Relaxed structures from a DFT study of the reaction Si-CH3 + H2O → Si-OH + CH4 of one molecule with one Si-CH3 bond in hydrogenated amorphous silicon carbonitride (SiCN:H) with 39% H (modelled as Si36N22C28H54)

They can include metastable forms, forms that only their symmetry keeps from distorting, and reference structures, such as a clean host or a free molecule. Many lattices were held, and may come from another functional. Learned potentials proposed many of the starting structures, and made any amorphous part.

A cell of the film with the gas or its products, at a minimum along the reaction's path (28 C, 56 H, 22 N, 1 O and 36 Si atoms), relaxed in r2SCAN+rVV10:
143
Lattice="11.2074 -0.1609 0 -0.1613 11.5685 -0.4409 -0.002 -0.445 11.0987" pbc="T T T"
C 5.58 8.237 -0.167
C 1.034 7.864 -0.098
Si 3.759 2.028 0.058
H 0.133 8.42 0.202
N 3.359 3.71 0.316
N 8.148 6.694 0.294
N 6.532 10.861 0.265
C 5.656 2.282 0.408
Si 4.683 6.746 0.492
Si 7.464 5.122 0.587
H 10.069 10.721 0.747
H 6.295 0.21 0.832
N 5.725 5.345 0.779
H 1.569 7.531 0.785
N 9.064 10.624 0.864
Si 2.893 10.913 0.924
H 8.533 7.171 1.105
Si 5.839 9.554 1.075
Si 4.9 3.876 1.156
H 5.942 1.71 1.3
N 3.222 1.079 1.405
H 0.652 11.049 1.488
N 4.332 10.122 1.747
H 3.072 7.981 1.861
C 3.715 7.116 2.022
H 0.298 2.148 2.051
H 7.73 3.221 2.092
C 8.062 4.268 2.143
N 7.139 9.056 2.096
C 1.463 10.59 2.057
H 9.154 4.249 2.224
H 3.085 6.247 2.24
H 1.232 9.523 2.177
Si 8.618 9.889 2.394
H 9.693 8.911 2.628
H 10.072 6.566 2.678
H 6.966 8.258 2.703
H 10.508 11.135 2.664
H 0.347 4.702 2.752
C 4.311 3.503 2.858
H 4.329 7.332 2.893
Si 3.509 1.816 3.013
H 3.599 4.296 3.118
H 7.653 4.705 3.059
H 8.465 6.988 3.309
H 5.774 1.139 3.39
Si 4.504 10.615 3.416
Si 0.47 2.462 3.496
H 5.099 3.518 3.612
N 0.497 4.182 3.609
C 9.47 6.671 3.585
Si 1.624 11.288 3.797
C 4.826 0.853 3.867
H 5.843 7.344 3.934
H 1.204 7.147 3.994
N 8.532 10.793 3.978
H 9.402 5.727 4.115
C 2.023 1.648 4.176
H 3.789 5.987 4.232
H 9.923 7.421 4.231
H 9.461 2.16 4.275
N 3.012 10.414 4.33
N 5.864 9.972 4.37
Si 10.266 -0.061 4.457
N 10.341 1.677 4.456
H 7.211 1.803 4.739
N 0.265 11.041 4.91
H 5.179 4.619 4.986
C 1.31 6.725 5.004
Si 5.784 8.351 5.034
Si 0.595 4.998 5.116
Si 7.17 10.983 5.085
Si 3.159 6.683 5.351
H 8.227 8.156 5.4
C 6.907 1.263 5.645
Si 5.051 1.173 5.681
H 0.769 7.395 5.685
Si 2.288 2.421 5.937
O 10.355 4.943 5.919
C 4.077 8.269 5.857
C 7.371 7.867 6.022
Si 3.446 10.066 5.961
N 1.643 4.036 6.073
H 7.369 4.46 6.074
H 7.359 6.771 6.092
H 10.098 4.157 6.419
Si 4.936 4.287 6.406
C 4.095 2.548 6.51
H 9.588 1.831 6.627
N 4.727 -0.195 6.782
C 6.772 4.062 6.909
C 3.743 5.702 6.941
H 0.246 2.049 6.962
C 7.345 10.561 6.979
Si 0.792 -0.236 7.064
C 1.198 1.562 7.217
Si 7.279 2.255 7.175
C 2.109 10.312 7.233
H 1.67 9.322 7.39
Si 2.14 4.906 7.499
Si 4.251 7.403 7.49
H 10.175 9.627 7.502
C 9.035 1.795 7.572
Si 7.24 8.768 7.647
C 10.377 10.688 7.711
H 7.035 4.668 7.782
H 1.169 6.005 7.755
Si 5.901 -0.27 8.074
N 5.727 8.031 8.121
Si 8.885 0.04 8.276
Si 4.503 2.182 8.342
H 9.567 2.386 8.329
C 6.197 1.5 8.509
H 10.813 10.691 8.727
H 0.752 8.674 8.813
Si 3.007 10.918 8.842
Si 1.64 2.148 8.913
N 2.093 3.844 8.877
N 3.32 8.016 8.869
N 4.706 3.755 9.033
C 4.818 10.49 9.043
H 7.022 6.15 9.236
H 9.179 8.51 9.314
C 3.193 1.213 9.42
H 5.629 4.001 9.376
H 7.958 3.984 9.351
C 8.102 8.729 9.414
Si 4.859 8.683 9.456
H 3.331 6.51 9.736
Si 1.883 8.506 9.753
H 0.519 1.939 9.876
Si 3.356 4.217 9.999
C 8.409 0.38 10.098
Si 7.025 1.779 10.17
Si 7.273 7.219 10.237
C 7.929 3.461 10.313
H 5.202 -0.454 10.35
N 2.427 10.069 10.358
H 9.316 0.835 10.538
H 8.99 3.247 10.526
N 3.49 5.809 10.463
H 0.691 6.526 10.462
Si 8.033 10.327 10.568

A cell of the film after the reaction, with the volatile product taken out (27 C, 52 H, 22 N, 1 O and 36 Si atoms), relaxed in r2SCAN+rVV10:
138
Lattice="11.2074 -0.1609 0 -0.1613 11.5685 -0.4409 -0.002 -0.445 11.0987" pbc="T T T"
C 5.571 8.239 -0.172
C 1.028 7.861 -0.107
Si 3.758 2.034 0.065
H 0.118 8.407 0.187
N 3.364 3.719 0.307
N 8.155 6.713 0.267
N 6.57 10.848 0.329
C 5.655 2.278 0.431
Si 4.681 6.747 0.491
Si 7.48 5.159 0.635
H 6.304 0.19 0.826
N 5.731 5.35 0.785
H 1.557 7.529 0.78
H 10.098 10.467 0.769
N 9.089 10.445 0.892
Si 2.89 10.918 0.929
H 8.594 7.195 1.048
Si 5.827 9.536 1.091
Si 4.901 3.883 1.16
H 5.928 1.703 1.326
N 3.221 1.085 1.411
H 0.664 11.129 1.499
H 3.053 7.977 1.835
N 4.322 10.124 1.751
H 0.356 2.081 2.005
C 3.709 7.126 2.016
N 7.087 8.988 2.128
C 1.453 10.619 2.059
H 3.091 6.252 2.248
H 1.175 9.561 2.155
H 9.22 4.512 2.312
C 8.126 4.568 2.287
Si 8.588 9.769 2.443
H 7.744 3.56 2.507
H 0.426 4.632 2.648
H 6.928 8.138 2.665
H 10.488 10.956 2.682
H 9.56 8.685 2.765
C 4.297 3.513 2.861
H 4.315 7.37 2.885
Si 3.514 1.817 3.02
H 3.571 4.298 3.108
H 7.801 5.228 3.101
H 5.783 1.137 3.404
Si 0.491 2.415 3.449
Si 4.503 10.618 3.422
N 0.543 4.136 3.526
H 5.075 3.545 3.624
Si 1.629 11.287 3.809
C 4.831 0.856 3.875
H 1.303 7.113 3.856
H 5.822 7.339 3.941
N 8.517 10.751 3.985
H 9.449 2.064 4.109
C 2.029 1.637 4.183
H 3.886 5.999 4.235
N 3.015 10.415 4.338
Si 10.26 -0.123 4.441
N 10.332 1.616 4.36
N 5.854 9.976 4.383
H 7.215 1.806 4.762
C 1.362 6.718 4.881
N 0.267 11.039 4.919
H 5.196 4.602 5.013
Si 0.613 5.011 5.003
Si 5.78 8.351 5.034
Si 7.164 10.975 5.097
Si 3.188 6.685 5.32
H 8.235 8.092 5.386
H 0.787 7.405 5.515
Si 5.048 1.175 5.691
C 6.907 1.259 5.663
O 10.326 5.103 5.66
Si 2.269 2.43 5.934
C 4.076 8.273 5.859
N 1.591 4.043 6.046
H 9.84 4.321 5.952
C 7.367 7.849 6.016
Si 3.45 10.069 5.97
H 7.36 4.465 6.103
H 7.317 6.756 6.11
Si 4.932 4.282 6.433
C 4.083 2.549 6.519
H 9.583 1.808 6.646
N 4.728 -0.191 6.799
C 6.773 4.055 6.94
C 3.72 5.702 6.928
H 0.235 2.056 6.975
C 7.343 10.556 6.99
Si 0.79 -0.232 7.071
C 1.189 1.568 7.219
Si 7.281 2.246 7.197
C 2.111 10.318 7.24
H 1.67 9.329 7.395
Si 2.103 4.914 7.471
Si 4.236 7.402 7.486
H 10.187 9.62 7.512
C 9.034 1.779 7.595
Si 7.237 8.761 7.64
H 1.132 6.015 7.722
C 10.382 10.682 7.724
H 7.04 4.65 7.82
Si 5.905 -0.27 8.091
N 5.718 8.028 8.115
Si 8.886 0.023 8.3
H 9.572 2.381 8.338
Si 4.503 2.178 8.35
C 6.203 1.5 8.537
H 10.822 10.685 8.737
H 0.747 8.685 8.816
Si 1.637 2.157 8.911
N 2.086 3.855 8.86
N 3.313 8.019 8.867
Si 3.008 10.922 8.85
N 4.704 3.762 9.021
C 4.823 10.49 9.062
H 6.986 6.134 9.239
H 9.17 8.48 9.304
C 3.19 1.218 9.428
H 5.622 3.998 9.385
C 8.096 8.712 9.402
H 8.016 3.969 9.452
Si 4.854 8.68 9.453
H 3.331 6.516 9.737
Si 1.878 8.512 9.754
H 0.517 1.953 9.877
Si 3.351 4.223 9.984
C 8.42 0.349 10.137
Si 7.034 1.765 10.211
Si 7.258 7.217 10.22
H 5.205 -0.459 10.374
C 7.956 3.436 10.41
H 0.696 6.522 10.447
N 2.423 10.072 10.364
N 3.49 5.811 10.46
H 9.329 0.813 10.562
H 9.011 3.204 10.639
Si 8.055 10.277 10.603

A cell of the film after the reaction, with the volatile product taken out (27 C, 52 H, 22 N, 1 O and 36 Si atoms), relaxed in r2SCAN+rVV10:
138
Lattice="11.2074 -0.1609 0 -0.1613 11.5685 -0.4409 -0.002 -0.445 11.0987" pbc="T T T"
C 5.573 8.242 -0.171
C 1.03 7.864 -0.105
Si 3.762 2.037 0.065
H 0.12 8.407 0.187
N 3.368 3.721 0.309
N 8.157 6.717 0.27
N 6.57 10.854 0.329
C 5.659 2.281 0.429
Si 4.683 6.749 0.492
Si 7.483 5.16 0.63
H 6.294 0.192 0.811
N 5.735 5.354 0.787
H 1.56 7.533 0.782
H 10.098 10.49 0.769
N 9.089 10.454 0.89
Si 2.89 10.922 0.928
H 8.586 7.199 1.056
Si 5.829 9.541 1.09
Si 4.905 3.885 1.16
H 5.935 1.706 1.322
N 3.224 1.088 1.41
H 0.668 11.15 1.501
N 4.322 10.126 1.749
H 3.058 7.981 1.84
H 0.367 2.099 2
C 3.71 7.127 2.016
N 7.091 8.995 2.125
H 1.164 9.573 2.149
C 1.452 10.629 2.057
H 3.088 6.254 2.244
C 8.136 4.547 2.271
H 9.228 4.456 2.275
Si 8.592 9.774 2.442
H 7.726 3.55 2.49
H 0.422 4.641 2.66
H 6.932 8.145 2.661
H 10.482 10.929 2.686
H 9.559 8.684 2.76
C 4.302 3.515 2.861
H 4.317 7.363 2.887
Si 3.517 1.82 3.019
H 3.577 4.301 3.108
H 7.847 5.209 3.097
H 5.784 1.138 3.402
Si 0.495 2.421 3.448
Si 4.504 10.619 3.421
N 0.542 4.142 3.535
H 5.081 3.547 3.624
Si 1.633 11.291 3.809
C 4.832 0.857 3.874
H 1.262 7.146 3.899
H 5.82 7.337 3.94
N 8.518 10.749 3.99
H 9.45 2.049 4.088
C 2.032 1.642 4.183
H 3.85 5.997 4.233
N 10.334 1.608 4.345
N 3.016 10.416 4.337
Si 10.262 -0.13 4.439
N 5.854 9.975 4.381
H 7.216 1.806 4.758
C 1.339 6.724 4.912
N 0.271 11.039 4.918
H 5.19 4.612 5.009
Si 0.603 5.009 5.017
Si 5.779 8.35 5.032
Si 7.164 10.975 5.097
Si 3.173 6.688 5.327
H 8.233 8.097 5.384
H 0.77 7.391 5.573
Si 5.05 1.177 5.69
C 6.908 1.26 5.66
O 10.314 5.07 5.679
Si 2.272 2.433 5.936
C 4.074 8.273 5.859
H 9.86 4.281 6.001
C 7.367 7.851 6.014
Si 3.451 10.071 5.969
N 1.593 4.045 6.052
H 7.361 4.464 6.095
H 7.321 6.758 6.108
Si 4.931 4.287 6.429
C 4.085 2.551 6.518
H 9.583 1.808 6.639
N 4.73 -0.19 6.797
C 6.773 4.057 6.932
C 3.719 5.704 6.931
H 0.236 2.059 6.976
C 7.344 10.557 6.99
Si 0.792 -0.23 7.07
C 1.19 1.57 7.219
Si 7.282 2.248 7.193
C 2.113 10.32 7.24
H 1.671 9.332 7.395
Si 2.105 4.916 7.478
Si 4.237 7.404 7.486
H 10.187 9.621 7.508
C 9.035 1.782 7.589
Si 7.238 8.763 7.64
H 1.134 6.015 7.734
C 10.383 10.683 7.721
H 7.042 4.655 7.811
Si 5.905 -0.268 8.09
N 5.719 8.031 8.115
Si 8.887 0.026 8.297
Si 4.505 2.182 8.349
H 9.574 2.383 8.332
C 6.205 1.503 8.534
H 10.822 10.684 8.735
H 0.749 8.686 8.816
Si 1.639 2.157 8.913
N 2.088 3.855 8.864
N 3.315 8.022 8.868
Si 3.01 10.925 8.85
N 4.706 3.764 9.022
C 4.824 10.492 9.06
H 6.992 6.138 9.239
H 9.172 8.486 9.306
C 3.193 1.22 9.428
H 5.625 4.002 9.383
H 8.006 3.976 9.439
C 8.097 8.717 9.402
Si 4.856 8.682 9.453
H 3.334 6.518 9.737
Si 1.879 8.514 9.754
H 0.52 1.952 9.879
Si 3.354 4.225 9.987
C 8.421 0.353 10.134
Si 7.036 1.77 10.206
Si 7.261 7.22 10.221
H 5.205 -0.454 10.371
C 7.955 3.443 10.398
H 0.702 6.523 10.449
N 2.424 10.075 10.363
N 3.493 5.813 10.46
H 9.33 0.818 10.559
H 9.011 3.215 10.62
Si 8.054 10.283 10.602

A cell of the film after the gas was taken out (28 C, 54 H, 22 N and 36 Si atoms), relaxed in r2SCAN+rVV10:
140
Lattice="11.2074 -0.1609 0 -0.1613 11.5685 -0.4409 -0.002 -0.445 11.0987" pbc="T T T"
C 1.028 7.912 -0.241
H 0.102 8.441 0.029
N 8.139 6.754 0.118
N 3.343 3.761 0.159
N 6.55 10.89 0.173
C 5.638 2.321 0.276
Si 4.664 6.787 0.336
Si 7.464 5.197 0.477
N 5.715 5.391 0.627
H 10.078 10.533 0.623
H 6.283 0.232 0.668
H 1.561 7.63 0.661
N 9.07 10.486 0.742
Si 2.871 10.961 0.776
H 8.561 7.238 0.907
Si 5.81 9.578 0.938
Si 4.885 3.924 1.005
H 5.91 1.745 1.171
N 3.209 1.126 1.259
H 0.651 11.199 1.353
N 4.303 10.164 1.598
H 3.064 8.022 1.726
H 0.383 2.128 1.83
C 3.709 7.156 1.872
C 1.433 10.672 1.906
N 7.071 9.033 1.974
H 1.14 9.618 1.996
C 8.103 4.602 2.129
H 3.084 6.285 2.095
H 9.197 4.541 2.166
H 7.713 3.596 2.348
Si 8.574 9.81 2.295
H 0.578 4.663 2.471
H 6.906 8.189 2.52
H 10.46 10.921 2.54
H 9.531 8.711 2.615
C 4.288 3.554 2.708
H 4.336 7.367 2.735
Si 3.503 1.858 2.868
H 7.766 5.261 2.939
H 3.567 4.34 2.964
H 5.771 1.175 3.253
Si 0.484 2.455 3.279
Si 4.488 10.658 3.269
N 0.515 4.176 3.359
H 5.071 3.581 3.467
C 4.818 0.896 3.723
H 1.307 7.151 3.688
Si 1.619 11.331 3.659
H 5.816 7.381 3.794
N 8.5 10.784 3.844
H 9.437 2.077 3.915
C 2.018 1.679 4.03
H 3.891 6.037 4.089
N 10.322 1.632 4.161
N 5.84 10.017 4.231
N 3.001 10.453 4.186
Si 10.247 -0.101 4.283
H 7.2 1.848 4.612
C 1.365 6.758 4.714
Si 0.581 5.05 4.848
N 0.256 11.077 4.766
H 5.181 4.637 4.862
H 9.453 5.671 4.865
Si 5.767 8.395 4.885
Si 7.147 11.018 4.949
Si 3.183 6.724 5.165
H 8.22 8.143 5.236
H 0.798 7.458 5.341
Si 5.032 1.217 5.54
C 6.89 1.301 5.512
C 10.07 5.068 5.543
H 9.604 4.081 5.633
C 4.065 8.314 5.709
Si 2.252 2.475 5.781
Si 3.435 10.11 5.818
N 1.582 4.091 5.892
C 7.354 7.893 5.867
H 7.341 4.505 5.969
H 7.3 6.799 5.961
Si 4.915 4.32 6.282
C 4.064 2.588 6.368
H 9.558 1.846 6.489
H 10.047 5.545 6.53
N 4.713 -0.151 6.647
H 0.215 2.103 6.82
C 6.746 4.095 6.797
C 3.709 5.744 6.777
C 7.326 10.596 6.842
Si 0.774 -0.188 6.918
Si 7.266 2.289 7.046
C 1.168 1.614 7.064
C 2.095 10.361 7.088
H 1.652 9.373 7.242
Si 2.095 4.954 7.316
Si 4.223 7.444 7.335
C 9.016 1.813 7.441
H 10.175 9.659 7.365
Si 7.223 8.804 7.493
H 1.124 6.06 7.568
C 10.367 10.722 7.571
H 7.011 4.686 7.681
Si 5.887 -0.228 7.941
N 5.704 8.071 7.965
Si 8.87 0.064 8.149
Si 4.486 2.219 8.199
H 9.557 2.422 8.175
C 6.186 1.541 8.386
H 10.809 10.73 8.584
N 2.066 3.9 8.708
N 3.298 8.061 8.716
H 0.73 8.712 8.663
Si 2.99 10.966 8.698
Si 1.617 2.201 8.756
N 4.683 3.8 8.875
C 4.804 10.532 8.91
H 6.98 6.177 9.084
H 5.602 4.041 9.232
H 9.156 8.524 9.158
C 3.17 1.261 9.276
H 8.013 4.004 9.293
Si 4.838 8.723 9.302
C 8.081 8.754 9.253
H 3.315 6.557 9.582
Si 1.863 8.553 9.602
H 0.498 1.999 9.723
Si 3.331 4.264 9.835
C 8.404 0.389 9.987
Si 7.018 1.806 10.057
Si 7.243 7.258 10.07
H 5.186 -0.416 10.222
N 2.402 10.115 10.21
C 7.943 3.476 10.253
N 3.471 5.853 10.308
H 0.728 6.543 10.347
H 9.313 0.855 10.41
H 8.994 3.24 10.492
Si 8.037 10.32 10.453
C 5.553 7.835 10.775
Si 3.739 1.631 11.011
